Relaxed surfaces of Ba3Ga2N4 (Pnna)

Miller indices refer to the conventional cell with roughly a = 6.2 Å, b = 10.5 Å, c = 10.1 Å. A slab's termination, or an adsorbate's site, needn't be the most stable one. Unless it was free, the lattice is the bulk crystal's, which may come from another functional.

A (111) slab (36 Ba, 24 Ga and 48 N atoms), relaxed in r2SCAN:
108
Lattice="11.8249 0 0 3.2604 11.7464 0 0 0 29.7687" pbc="T T F"
Ba 3.309 0.562 7.716
Ba 8.193 1.491 8.234
Ba 6.981 7.51 8.27
N 9.556 7.576 8.376
Ga 9.462 9.428 8.365
N 5.456 1.524 8.479
Ba 10.099 5.095 8.801
N 7.752 10.173 8.957
N 10.714 10.694 8.998
N 12.564 4.223 9.203
Ba 3.154 5.26 9.315
Ba 12.445 8.597 9.407
Ga 9.042 11.676 9.583
Ga 14.881 11.72 9.63
N 1.559 0.798 9.667
N 7.56 3.766 9.81
N 10.488 1.497 9.892
Ga 12.306 2.448 9.984
Ga 5.904 2.62 10.002
N 2.766 9.963 10.031
N 6.311 7.024 10.638
Ba 5.596 9.879 10.684
N 4.754 3.918 10.852
Ga 6.499 5.045 10.908
Ga 12.413 4.865 11.056
N 6.085 0.906 11.247
Ba 9.173 7.964 11.205
N 1.785 6.382 11.446
Ba 11.901 11.488 11.53
N 10.695 5.75 11.614
Ba 3.192 1.721 11.684
Ba 9.505 3.273 11.71
N 12.575 3.09 11.907
N 11.6 8.95 12.068
Ba 2.779 8.848 12.341
Ga 11.975 7.056 12.412
Ga 6.411 7.114 12.647
N 6.894 5.208 12.878
Ba 3.799 5.279 12.878
N 5.626 10.935 13.096
Ba 11.873 0.742 13.183
Ba 8.66 10.896 13.227
Ba 6.451 2.64 13.424
N 7.658 8.396 13.473
N 9.002 1.563 13.83
N 4.839 7.64 13.764
Ba 9.131 6.038 14.139
Ga 11.822 9.171 14.087
Ga 5.935 9.249 14.17
Ba 12.419 4.221 14.252
N 12 7.192 14.384
N 13.56 10.228 14.395
N 4.394 1.28 14.703
Ga 2.77 0.103 14.811
Ga 12.315 11.643 14.958
N 10.692 10.466 15.065
N 1.525 1.519 15.374
N 3.085 4.554 15.384
Ba 2.666 7.525 15.517
Ga 9.15 2.498 15.599
Ba 5.954 5.708 15.629
Ga 3.263 2.576 15.681
N 6.084 10.184 15.939
N 10.246 4.107 16.004
N 7.428 3.351 16.295
Ba 8.635 9.106 16.344
Ba 6.425 0.85 16.542
Ba 3.212 11.004 16.586
N 9.46 0.811 16.672
N 8.191 6.538 16.891
Ba 11.287 6.467 16.89
Ga 8.675 4.632 17.121
Ba 12.306 2.899 17.428
Ga 3.11 4.691 17.356
N 3.485 2.797 17.701
N 2.51 8.656 17.862
Ba 5.58 8.474 18.059
Ba 11.893 10.025 18.085
Ba 3.184 0.258 18.239
N 4.391 5.997 18.155
N 13.3 5.365 18.323
N 9 10.84 18.522
Ba 5.913 3.783 18.563
Ga 2.672 6.881 18.713
Ga 8.586 6.701 18.861
N 10.332 7.829 18.917
Ba 9.489 1.868 19.084
N 8.775 4.722 19.131
N 0.495 1.784 19.737
Ga 9.182 9.126 19.767
Ga 2.779 9.298 19.785
N 4.597 10.249 19.877
N 7.526 7.98 19.959
Ga 0.204 0.027 20.138
N 13.527 10.949 20.101
Ga 6.043 0.071 20.186
Ba 2.64 3.149 20.361
Ba 11.931 6.487 20.453
N 2.521 7.523 20.566
N 4.371 1.053 20.771
N 7.333 1.574 20.812
Ba 4.986 6.651 20.968
N 9.63 10.223 21.29
Ga 5.623 2.318 21.404
N 5.529 4.171 21.392
Ba 8.105 4.236 21.499
Ba 6.892 10.255 21.535
Ba 11.777 11.185 22.052

A (111) slab (36 Ba, 24 Ga and 48 N atoms), relaxed in r2SCAN:
108
Lattice="11.8249 0 0 3.2604 11.7464 0 0 0 30.3512" pbc="T T F"
Ba 3.46 9.269 7.984
Ba 6.809 2.873 8.746
Ba 8.513 10.839 8.652
N 6.951 5.347 8.804
Ga 6.433 7.101 8.775
N 5.187 10.919 8.834
Ba 11.618 0.965 9.028
N 7.621 8.568 9.202
N 8.967 1.649 9.428
N 4.815 7.777 9.548
Ba 12.494 4.598 9.737
Ba 9.238 6.343 9.745
N 13.542 10.248 9.739
Ga 5.91 9.387 9.896
Ga 11.981 9.082 9.957
N 12.017 7.224 10.064
N 4.35 1.379 10.168
Ga 2.701 0.25 10.28
Ga 12.236 11.677 10.371
N 10.679 10.437 10.493
N 1.46 1.59 10.973
N 2.724 4.586 11.102
Ba 2.771 7.317 11.118
Ga 9.206 2.528 11.165
Ga 3.182 2.649 11.216
Ba 5.687 5.217 11.205
N 10.351 4.149 11.547
N 6.166 10.368 11.555
Ba 8.666 9.159 11.922
Ba 6.255 1.019 11.998
N 7.524 3.306 11.998
N 9.598 0.762 12.113
Ba 3.258 10.847 12.067
N 8.189 6.603 12.369
Ga 8.719 4.743 12.621
Ba 11.506 6.581 12.734
Ba 12.18 2.792 12.975
Ga 3.066 4.664 13.056
N 3.702 2.811 13.183
N 14.045 8.548 13.441
Ba 5.588 8.355 13.481
N 4.324 6.072 13.618
Ba 11.827 10.257 13.595
Ba 3.2 0.238 13.66
N 8.938 10.952 14.121
N 1.552 5.217 14.211
Ba 9.096 2.02 14.446
Ba 5.949 3.915 14.436
Ga 8.606 6.789 14.366
Ga 2.674 6.858 14.494
N 10.28 7.943 14.535
N 8.85 4.828 14.638
N 4.362 10.675 14.931
Ga 2.791 9.448 15.107
Ga 9.033 9.291 15.244
N 7.463 8.063 15.42
N 11.539 2.164 15.713
N 13.37 10.796 15.816
Ga 5.891 0.134 15.857
Ba 2.615 3.078 15.915
Ba 11.293 4.972 15.905
Ga 11.783 0.203 15.985
N 7.012 1.775 16.14
N 2.887 7.787 16.23
N 4.24 0.92 16.733
Ba 5.364 6.754 16.691
Ba 11.823 8.482 16.756
N 9.604 10.19 16.91
Ba 6.237 10.383 16.87
N 4.862 4.181 17.168
Ga 5.499 2.328 17.295
Ba 8.209 4.2 17.377
Ba 8.883 0.411 17.617
Ga 11.67 2.249 17.73
N 0.375 0.389 17.982
N 10.791 6.23 18.238
Ba 8.567 7.892 18.284
N 1.041 3.686 18.353
Ba 2.309 5.973 18.353
Ba 3.159 9.579 18.429
N 10.039 2.843 18.804
N 5.659 8.371 18.796
Ba 2.877 1.775 19.147
Ga 5.383 4.343 19.136
N 5.84 2.406 19.249
Ga 11.183 4.464 19.186
Ba 9.054 11.422 19.233
N 7.104 5.402 19.378
N 12.971 8.301 19.859
Ga 11.413 7.061 19.98
Ga 5.864 6.742 20.071
N 4.214 5.613 20.183
N 11.633 11.515 20.288
Ga 11.669 9.656 20.395
Ga 5.915 9.351 20.455
Ba 11.151 0.649 20.606
Ba 7.895 2.394 20.614
N 10.108 8.49 20.613
N 7.01 10.962 20.804
N 11.423 5.343 20.923
N 4.204 10.171 21.149
Ba 8.771 6.027 21.323
N 1.613 1.645 21.548
N 6.638 7.82 21.517
Ba 1.756 4.119 21.605
Ga 5.392 11.638 21.576
Ba 3.312 7.899 21.699
Ba 8.365 9.47 22.367

A (001) slab (24 Ba, 16 Ga and 32 N atoms), relaxed in r2SCAN:
72
Lattice="6.2092 0 0 0 10.4907 0 0 0 34.175" pbc="T T F"
Ba 5.755 1.455 7.877
Ba 3.559 9.036 7.877
Ba 4.657 5.245 8.121
N 0.664 3.66 8.483
N 2.44 6.83 8.483
N 3.006 0.998 8.78
N 0.098 9.493 8.78
Ga 1.552 5.245 9.233
Ga 2.098 2.612 9.492
Ga 1.006 7.878 9.492
Ga 1.552 0 9.798
N 3.024 4.22 10.205
N 0.081 6.27 10.205
N 0.869 1.534 10.778
N 2.236 8.957 10.778
Ba 4.657 0 11.128
Ba 5.535 3.577 11.169
Ba 3.779 6.913 11.169
Ba 2.443 3.624 12.888
Ba 0.662 6.867 12.888
Ba 1.552 0 13.037
N 3.969 1.547 13.359
N 5.345 8.943 13.359
N 6.092 4.239 13.79
N 3.222 6.252 13.79
Ga 4.657 0 14.379
Ga 5.196 2.626 14.574
Ga 4.117 7.865 14.574
Ga 4.657 5.245 14.775
N 6.077 1.01 15.361
N 3.237 9.481 15.361
N 3.98 3.703 15.794
N 5.334 6.788 15.794
Ba 1.552 5.245 16.128
Ba 2.418 1.641 16.214
Ba 0.687 8.85 16.214
Ba 5.522 1.641 17.961
Ba 4.657 5.245 18.047
Ba 3.792 8.85 17.961
N 0.875 3.703 18.381
N 2.229 6.788 18.381
N 2.973 1.01 18.814
N 0.132 9.481 18.814
Ga 1.552 5.245 19.4
Ga 2.092 2.626 19.601
Ga 1.013 7.865 19.601
Ga 1.552 0 19.796
N 2.987 4.239 20.385
N 0.118 6.252 20.385
N 0.865 1.547 20.816
N 2.24 8.943 20.816
Ba 4.657 0 21.138
Ba 5.547 3.624 21.287
Ba 3.766 6.867 21.287
Ba 1.552 0 23.047
Ba 2.43 3.577 23.006
Ba 0.675 6.913 23.006
N 3.973 1.534 23.397
N 5.341 8.957 23.397
N 6.128 4.22 23.97
N 3.186 6.27 23.97
Ga 4.657 0 24.377
Ga 5.203 2.612 24.683
Ga 4.111 7.878 24.683
Ga 4.657 5.245 24.942
N 6.111 0.998 25.395
N 3.203 9.493 25.395
N 3.769 3.66 25.692
N 5.545 6.83 25.692
Ba 1.552 5.245 26.054
Ba 2.65 1.455 26.298
Ba 0.455 9.036 26.298

A (110) slab (24 Ba, 16 Ga and 32 N atoms), relaxed in r2SCAN with the first 28 atoms held:
72
Lattice="10.0635 0 0 0 12.1905 0 0 0 26.5558" pbc="T T F"
N 6.759 0.801 11.237
N 3.742 3.631 11.741
Ga 2.718 5.305 11.942
Ba 5.978 5.305 11.942
Ba 4.156 9.552 11.857
Ba 0.946 11.4 11.942
Ga 7.75 11.4 11.942
Ba 4.156 1.057 12.027
N 3.742 6.978 12.143
N 6.759 9.808 12.647
Ga 7.548 1.739 12.817
N 8.336 3.576 12.879
Ba 0.876 2.76 13.035
N 1.29 8.837 13.243
N 8.773 0.191 13.312
Ba 9.187 6.268 13.521
N 1.727 5.452 13.677
Ga 2.516 7.289 13.739
N 3.304 11.41 13.908
N 6.322 2.05 14.413
Ba 5.908 7.971 14.528
Ba 4.085 3.723 14.614
Ga 7.346 3.723 14.614
Ga 2.314 9.819 14.614
Ba 9.117 9.819 14.614
Ba 5.908 11.666 14.699
N 6.322 5.397 14.815
N 3.304 8.227 15.319
Ba 9.72 9.614 8.146
N 1.088 11.727 8.393
N 3.218 2.472 8.702
N 1.996 8.686 8.868
Ga 2.444 10.451 8.901
Ba 3.731 6.667 9.038
Ba 5.543 2.832 9.125
Ba 5.994 11.084 9.113
Ga 2.333 0.867 9.182
N 6.338 5.24 9.167
Ba 9.243 0.877 9.469
Ga 6.952 6.939 9.457
N 6.13 8.628 9.593
N 3.558 11.559 9.946
Ga 2.389 3.341 10.195
Ba 9.083 4.524 10.217
N 1.562 5.115 10.36
N 8.708 10.47 10.456
N 1.23 1.722 10.696
N 8.277 7.069 10.9
Ba 0.862 7.701 10.937
Ga 7.548 8.927 11.042
Ga 2.515 0.101 15.514
Ba 9.202 1.327 15.619
N 1.787 1.959 15.656
N 8.833 7.306 15.86
N 1.356 10.749 16.1
N 8.501 3.913 16.196
Ba 0.981 4.504 16.338
Ga 7.674 5.687 16.361
N 6.505 9.66 16.61
N 3.934 0.4 16.963
Ga 3.112 2.089 17.099
Ba 0.821 8.151 17.086
N 3.725 3.788 17.389
Ba 4.521 6.196 17.431
Ga 7.731 8.161 17.374
Ba 4.07 10.134 17.442
Ba 6.333 2.361 17.518
N 8.068 0.342 17.688
Ga 7.62 10.768 17.655
N 6.846 6.556 17.854
N 8.975 9.492 18.163
Ba 0.343 11.604 18.41

A (101) slab (24 Ba, 16 Ga and 32 N atoms), relaxed in r2SCAN:
72
Lattice="10.4907 0 0 0 11.8249 0 0 0 26.123" pbc="T T F"
Ba 1.921 1.824 8.111
Ba 3.325 7.736 8.111
Ba 5.329 2.964 8.693
Ba 10.407 8.876 8.693
N 4.293 5.668 8.909
N 0.952 11.58 8.909
N 6.787 0.916 9.398
Ba 8.79 2.791 9.393
N 8.95 6.828 9.398
Ba 6.946 8.703 9.393
N 1.038 4.127 9.702
N 4.208 10.04 9.702
N 3.625 1.145 10.035
Ga 2.659 5.258 9.986
N 1.62 7.057 10.035
Ga 2.587 11.171 9.986
Ga 0.022 5.848 10.108
Ga 5.223 11.76 10.108
N 6.879 4.258 10.504
N 8.857 10.171 10.504
Ga 5.341 5.522 10.574
Ga 10.395 11.434 10.574
Ga 7.789 0.037 10.863
Ga 7.947 5.95 10.863
N 9.435 1.143 11.38
N 6.301 7.055 11.38
Ba 1.639 2.248 11.555
Ba 3.606 8.16 11.555
N 3.752 4.943 11.655
N 1.493 10.855 11.655
N 9.593 5.682 11.973
N 6.143 11.594 11.973
Ba 5.356 2.629 12.177
Ba 10.38 8.542 12.177
Ba 8.903 3.245 12.975
Ba 6.833 9.158 12.975
Ba 1.588 5.319 13.148
Ba 3.658 11.232 13.148
Ba 0.11 0.023 13.946
Ba 5.135 5.935 13.946
N 0.897 2.883 14.15
N 4.348 8.795 14.15
N 6.739 3.621 14.468
N 8.997 9.534 14.468
Ba 6.885 0.404 14.568
Ba 8.851 6.317 14.568
N 4.19 1.509 14.743
N 1.056 7.422 14.743
Ga 2.544 2.615 15.26
Ga 2.702 8.527 15.26
Ga 5.149 3.043 15.549
Ga 0.096 8.955 15.549
N 3.611 4.306 15.619
N 1.634 10.219 15.619
Ga 10.468 2.717 16.015
Ga 5.268 8.629 16.015
N 8.87 1.507 16.088
Ga 7.832 3.306 16.137
N 6.866 7.419 16.088
Ga 7.904 9.219 16.137
N 9.453 4.437 16.421
N 6.283 10.35 16.421
N 1.541 1.736 16.725
Ba 1.7 5.774 16.73
N 3.704 7.649 16.725
Ba 3.545 11.686 16.73
N 6.197 2.897 17.214
N 9.539 8.809 17.214
Ba 5.162 5.601 17.43
Ba 0.084 11.513 17.43
Ba 7.166 0.828 18.013
Ba 8.57 6.741 18.013
